Relaxed structures: R-3 MgTiO3(01-12) on R-3c Cr2O3(01-12)

1 cell of MgTiO3(01-12) on 1 of Cr2O3(01-12), with [2-1-10] along [2-1-10]; the film is strained by −1.5% and −2.0% in the plane and +1.9% along its normal. The learned potential PET-MAD placed the film on the substrate, for up to three pairs of terminations. DFT then relaxed up to 6 Å on each side of the interface, with the rest of the substrate held and the rest of the film rigid, and the same atoms of each slab alone.

The interface (20 Cr, 10 Mg, 60 O and 10 Ti atoms), relaxed in r2SCAN+rVV10:
100
Lattice="4.943 0 0 0 5.364 0 0 0 50.4" pbc="T T F"
O 1.731 1.158 7.443
O 0.745 3.84 7.443
Cr 0.157 0.255 7.861
Cr 2.318 2.937 7.862
O 3.984 1.758 8.419
O 3.434 4.441 8.419
Cr 2.506 0.574 9.233
Cr 4.911 3.255 9.232
O 1.702 2.498 9.675
O 0.773 5.18 9.674
O 3.235 0.728 11.013
O 4.181 3.41 11.012
Cr 2.47 2.636 11.408
Cr 0.002 5.317 11.407
O 0.951 1.416 12.165
O 1.52 4.098 12.165
Cr 2.471 0.296 12.869
Cr 0 2.978 12.869
O 3.232 2.116 13.28
O 4.183 4.798 13.28
O 1.711 0.311 14.675
O 0.76 2.993 14.675
Cr 2.471 2.131 15.086
Cr 0 4.813 15.086
O 3.992 1.011 15.79
O 3.422 3.693 15.79
Cr 0 2.573 16.494
Cr 2.471 5.255 16.494
O 1.711 1.712 16.905
O 0.76 4.394 16.905
O 4.183 2.588 18.3
O 3.232 5.27 18.3
Cr 2.471 1.727 18.711
Cr 0 4.409 18.711
O 0.947 0.612 19.412
O 1.516 3.288 19.416
Cr 4.935 2.175 20.117
Cr 2.464 4.855 20.113
O 3.224 1.313 20.532
O 4.174 3.995 20.521
O 0.74 2.193 21.929
O 1.699 4.883 21.915
Cr 2.455 1.329 22.325
Cr 4.935 4.026 22.335
O 3.971 0.228 23.045
O 3.401 2.899 23.036
Cr 4.911 1.814 23.743
Cr 2.453 4.455 23.749
O 0.735 3.612 24.115
O 1.688 0.936 24.177
O 4.117 1.823 25.584
O 3.11 4.546 25.573
Ti 2.489 1.002 25.944
Mg 4.908 3.761 25.942
O 1.485 2.438 26.693
O 0.93 5.287 26.806
Mg 2.435 4.008 27.518
Ti 0.034 1.351 27.558
O 3.276 0.609 27.8
O 4.245 3.241 27.956
O 0.677 1.473 29.288
O 1.65 4.133 29.41
Mg 2.483 0.68 29.683
Ti 4.926 3.39 29.681
O 3.974 4.79 30.443
O 3.423 2.244 30.542
Mg 4.927 0.988 31.289
Ti 2.47 3.644 31.308
O 0.799 2.905 31.583
O 1.783 0.186 31.7
O 3.149 3.787 33.045
O 4.131 1.065 33.163
Ti 2.461 0.326 33.437
Mg 0.003 2.981 33.456
O 1.503 1.718 34.211
O 0.955 4.554 34.294
Mg 2.455 3.29 35.05
Ti 4.942 0.581 35.068
O 3.271 5.206 35.343
O 4.255 2.488 35.46
O 0.677 0.724 36.806
O 1.659 3.367 36.923
Ti 4.933 2.627 37.197
Mg 2.475 5.282 37.216
O 3.43 1.473 38.048
O 3.974 4.019 37.972
Mg 4.923 0.233 38.799
Ti 2.483 2.874 38.82
O 0.811 2.132 39.096
O 1.768 4.778 39.242
O 3.171 2.988 40.525
O 4.131 0.277 40.67
Mg 0.068 2.303 40.991
Ti 2.367 4.873 40.999
O 1.558 0.988 41.751
O 1.026 3.803 41.906
Ti 4.764 5.356 42.417
Mg 2.587 2.531 42.512
O 3.342 4.362 42.81
O 4.267 1.618 42.961

The strained slab of R-3 MgTiO3(01-12) alone (10 Mg, 30 O and 10 Ti atoms), relaxed in r2SCAN+rVV10:
50
Lattice="4.943 0 0 0 5.364 0 0 0 30.72" pbc="T T F"
O 3.109 4.647 6.648
O 4.051 1.911 6.793
Mg 4.8 3.744 7.083
Ti 2.63 0.919 7.19
O 1.423 2.468 7.695
O 0.888 5.279 7.864
Ti 0.083 1.398 8.602
Mg 2.377 3.965 8.613
O 3.263 0.631 8.938
O 4.211 3.284 9.082
O 0.679 1.498 10.363
O 1.635 4.143 10.511
Mg 2.467 0.683 10.808
Ti 4.907 3.4 10.787
O 3.414 2.251 11.65
O 3.961 4.8 11.56
Mg 4.915 0.995 12.396
Ti 2.458 3.65 12.414
O 0.787 2.911 12.689
O 1.771 0.193 12.806
O 3.137 3.793 14.152
O 4.119 1.071 14.269
Ti 2.449 0.332 14.543
Mg 4.934 2.987 14.562
O 1.491 1.724 15.318
O 0.943 4.56 15.401
Ti 4.93 0.587 16.174
Mg 2.443 3.296 16.156
O 3.258 5.212 16.449
O 4.243 2.494 16.567
O 0.665 0.73 17.912
O 1.647 3.373 18.029
Ti 4.92 2.634 18.303
Mg 2.463 5.289 18.322
O 3.962 4.025 19.078
O 3.418 1.48 19.155
Mg 4.911 0.239 19.906
Ti 2.471 2.88 19.926
O 0.799 2.138 20.202
O 1.756 4.784 20.348
O 3.159 2.995 21.631
O 4.119 0.283 21.777
Mg 0.056 2.309 22.097
Ti 2.355 4.88 22.105
O 1.546 0.994 22.858
O 1.014 3.809 23.012
Ti 4.752 5.362 23.523
Mg 2.575 2.537 23.618
O 3.33 4.369 23.917
O 4.255 1.624 24.067
